Relaxed crystal structures

MgW2O6 (Pmn21), relaxed in r2SCAN+U:
{"group": "Pmn2_1", "cell": {"a": 7.517, "b": 5.439, "c": 5.093}, "sites": [["Mg", "2a", 0, 0.1779, 0], ["W", "4b", 0.2463, 0.7412, 0.0185], ["O", "2a", 0, 0.2707, 0.387], ["O", "2a", 0, 0.7946, 0.1304], ["O", "4b", 0.1824, 0.4463, 0.8584], ["O", "4b", 0.1914, 0.9839, 0.7499]]}

Fe2W2O9 (Cmc21), relaxed in r2SCAN+U:
{"group": "Cmc2_1", "cell": {"a": 25.211, "b": 5.498, "c": 5.379}, "sites": [["Fe", "8b", 0.2153, 0.1723, 0.28], ["W", "8b", 0.0742, 0.2546, 0.2792], ["O", "8b", 0.2343, 0.1242, 0.6174], ["O", "8b", 0.1482, 0.2622, 0.2175], ["O", "4a", 0, 0.232, 0.2247], ["O", "8b", 0.0765, 0.032, 0.5181], ["O", "8b", 0.0718, 0.5239, 0.4627]]}

Ni2W2O9 (Cmc21), relaxed in r2SCAN+U:
{"group": "Cmc2_1", "cell": {"a": 24.6, "b": 5.42, "c": 5.287}, "sites": [["Ni", "8b", 0.216, 0.1654, 0.28], ["W", "8b", 0.076, 0.2559, 0.133], ["O", "8b", 0.2319, 0.1368, 0.6245], ["O", "8b", 0.1517, 0.2775, 0.1896], ["O", "4a", 0, 0.215, 0.1784], ["O", "8b", 0.0807, -0.0447, 0.3753], ["O", "8b", 0.0711, 0.4602, 0.4615]]}

Mn2WO6 (Cm), relaxed in r2SCAN+U:
{"group": "Cm", "cell": {"a": 11.006, "b": 7.145, "c": 7.095, "beta": 118.71}, "sites": [["Mn", "2a", 0, 0, 0], ["Mn", "2a", 0.4995, 0, 0.9999], ["Mn", "4b", 0.2402, 0.2549, 0.9825], ["W", "2a", 0.2017, 0, 0.5995], ["W", "2a", 0.8036, 0, 0.4063], ["O", "2a", 0.1076, 0, 0.3141], ["O", "2a", 0.3031, 0, 0.9905], ["O", "2a", 0.3826, 0, 0.6849], ["O", "2a", 0.6217, 0, 0.3105], ["O", "2a", 0.7926, 0, 0.9599], ["O", "2a", 0.9051, 0, 0.6889], ["O", "4b", 0.0517, 0.2502, 0.9924], ["O", "4b", 0.1519, 0.2155, 0.6768], ["O", "4b", 0.3369, 0.2951, 0.2938]]}

Fe2WO6 (Cc), relaxed in r2SCAN+U:
{"group": "Cc", "cell": {"a": 16.081, "b": 5.778, "c": 5.047, "beta": 114.19}, "sites": [["W", "4a", 0, 0.1687, 0.75], ["Fe", "4a", 0.1611, 0.3463, 0.4613], ["Fe", "4a", 0.2846, 0.8406, 0.6238], ["O", "4a", 0.0735, 0.8799, 0.6733], ["O", "4a", 0.9383, 0.9031, 0.8634], ["O", "4a", 0.083, 0.3702, 0.7118], ["O", "4a", 0.915, 0.3569, 0.772], ["O", "4a", 0.2293, 0.3958, 0.2305], ["O", "4a", 0.2455, 0.8791, 0.2282]]}

Fe2WO6 (Pbcn), relaxed in r2SCAN+U:
{"group": "Pbcn", "cell": {"a": 13.911, "b": 5.664, "c": 4.936}, "sites": [["W", "4c", 0, 0.1797, 0.25], ["Fe", "8d", 0.1789, 0.3336, 0.7472], ["O", "8d", 0.0728, 0.8881, 0.4305], ["O", "8d", 0.0847, 0.3743, 0.4084], ["O", "8d", 0.2416, 0.6118, 0.5845]]}

Fe2W3O12 (Pc), relaxed in r2SCAN+U:
{"group": "Pc", "cell": {"a": 16.37, "b": 5.436, "c": 5.385, "beta": 99.32}, "sites": [["Fe", "2a", 0.4453, 0.1763, 0.5027], ["Fe", "2a", 0.5545, 0.3235, 0.0566], ["W", "2a", 0.2302, 0.2555, 0.2359], ["W", "2a", -0.0004, 0.2459, 0.1182], ["W", "2a", 0.7692, 0.2447, 0.0007], ["O", "2a", 0.4713, 0.1271, 0.8518], ["O", "2a", 0.3452, 0.2825, 0.3552], ["O", "2a", 0.2388, 0.9642, 0.4969], ["O", "2a", 0.2216, 0.4702, 0.553], ["O", "2a", 0.115, 0.2114, 0.2304], ["O", "2a", 0.9899, 0.0243, 0.4283], ["O", "2a", 0.0092, 0.5287, 0.3857], ["O", "2a", 0.5285, 0.373, 0.3801], ["O", "2a", 0.6544, 0.2155, 0.0076], ["O", "2a", 0.76, 0.5357, 0.2533], ["O", "2a", 0.7785, 0.0294, 0.3267], ["O", "2a", 0.8843, 0.2913, 0.1084]]}

Fe2WO6 (R3m), relaxed in r2SCAN:
{"group": "R3m", "cell": {"a": 6.626, "c": 19.328}, "sites": [["Fe", "3a", 0, 0, 0], ["Fe", "9b", 0.4995, 0.5005, -0.0004], ["W", "3a", 0, 0, 0.1935], ["W", "3a", 0, 0, 0.8041], ["O", "3a", 0, 0, 0.1018], ["O", "3a", 0, 0, 0.8964], ["O", "3a", 0, 0, 0.6582], ["O", "9b", 0.1673, 0.8327, 0.0035], ["O", "9b", 0.5223, 0.4777, 0.1035], ["O", "9b", 0.4759, 0.5241, 0.8963]]}

Fe2WO6 (Cmc21), relaxed in r2SCAN+U:
{"group": "Cmc2_1", "cell": {"a": 17.536, "b": 5.579, "c": 5.32}, "sites": [["Fe", "8b", 0.1999, 0.1654, 0.28], ["W", "4a", 0, 0.2556, 0.112], ["O", "8b", 0.2271, 0.1323, 0.6268], ["O", "8b", 0.1061, 0.2462, 0.1758], ["O", "4a", 0, 0.9628, 0.3692], ["O", "4a", 0, 0.4755, 0.4319]]}
